Relaxed point defects in PrMg5 (P6/mmm)

Each is one defect in a periodic cell, named by the atoms that it adds and removes. Nearby atoms may have rearranged, and its site needn't be the most stable one. Unless it was free, the lattice is the bulk crystal's, which may come from another functional.

One interstitial O atom (Mg60OPr12), relaxed in r2SCAN with the lattice free:
73
Lattice="-5.1437 -8.9098 0.0286 -10.2879 0.0003 -0.0286 -0.0513 0.0889 -20.2643" pbc="T T T"
Pr -7.809 -4.292 -20.239
Mg -12.961 -7.277 -18.554
Mg -7.807 -7.272 -18.592
Mg -5.229 -5.784 -18.592
Mg -2.648 -1.323 -18.554
Mg -10.381 -5.815 -18.471
Mg -10.385 -2.832 -18.518
Mg -5.204 -2.826 -18.471
Mg -7.785 -1.331 -18.518
Mg -10.328 0.071 -17.035
Mg -12.935 -4.446 -16.928
Mg -7.737 -4.417 -16.864
Mg -5.113 0.07 -16.928
O -5.787 -7.795 -15.435
Mg -12.684 -7.41 -15.334
Mg -10.284 -3.006 -15.308
Mg -2.672 -1.629 -15.334
Mg -7.686 -1.506 -15.308
Mg -7.701 -7.475 -15.229
Mg -5.106 -5.977 -15.229
Mg -10.176 -5.934 -15.214
Mg -5.203 -3.063 -15.214
Pr -10.251 -0.063 -13.625
Pr -12.824 -4.486 -13.546
Pr -7.751 -4.392 -13.454
Pr -5.134 -0.046 -13.546
Mg -12.863 -7.438 -11.812
Mg -7.709 -7.435 -11.758
Mg -10.29 -5.974 -11.761
Mg -5.137 -5.95 -11.758
Mg -5.112 -2.984 -11.761
Mg -2.558 -1.488 -11.812
Mg -10.289 -2.998 -11.701
Mg -7.69 -1.497 -11.701
Mg -12.888 -4.441 -10.162
Mg -10.309 0.039 -10.161
Mg -5.14 0.032 -10.162
Mg -7.723 -4.441 -10.096
Mg -12.894 -7.363 -8.551
Mg -2.606 -1.424 -8.551
Mg -7.747 -7.36 -8.488
Mg -10.315 -5.873 -8.51
Mg -5.183 -5.879 -8.488
Mg -10.319 -2.906 -8.487
Mg -5.187 -2.912 -8.51
Mg -7.754 -1.425 -8.487
Pr -10.329 -8.839 -6.752
Pr -2.611 -4.383 -6.752
Pr -5.183 -8.839 -6.736
Pr -7.756 -4.383 -6.729
Mg -12.908 -7.344 -5.035
Mg -7.759 -7.348 -4.992
Mg -10.336 -5.862 -5.002
Mg -5.187 -5.863 -4.992
Mg -10.337 -2.887 -5.021
Mg -5.185 -2.888 -5.002
Mg -7.761 -1.4 -5.021
Mg -2.616 -1.402 -5.035
Mg -10.315 -8.846 -3.373
Mg -5.185 -8.836 -3.36
Mg -7.744 -4.405 -3.359
Mg -2.612 -4.398 -3.373
Mg -12.886 -7.374 -1.775
Mg -10.314 -2.927 -1.779
Mg -7.738 -1.44 -1.779
Mg -2.601 -1.436 -1.775
Mg -7.737 -7.377 -1.735
Mg -10.303 -5.898 -1.735
Mg -5.173 -5.897 -1.735
Mg -5.171 -2.935 -1.735
Pr -10.328 -8.866 -0.001
Pr -5.163 -8.875 0.012
Pr -2.589 -4.397 -0.001
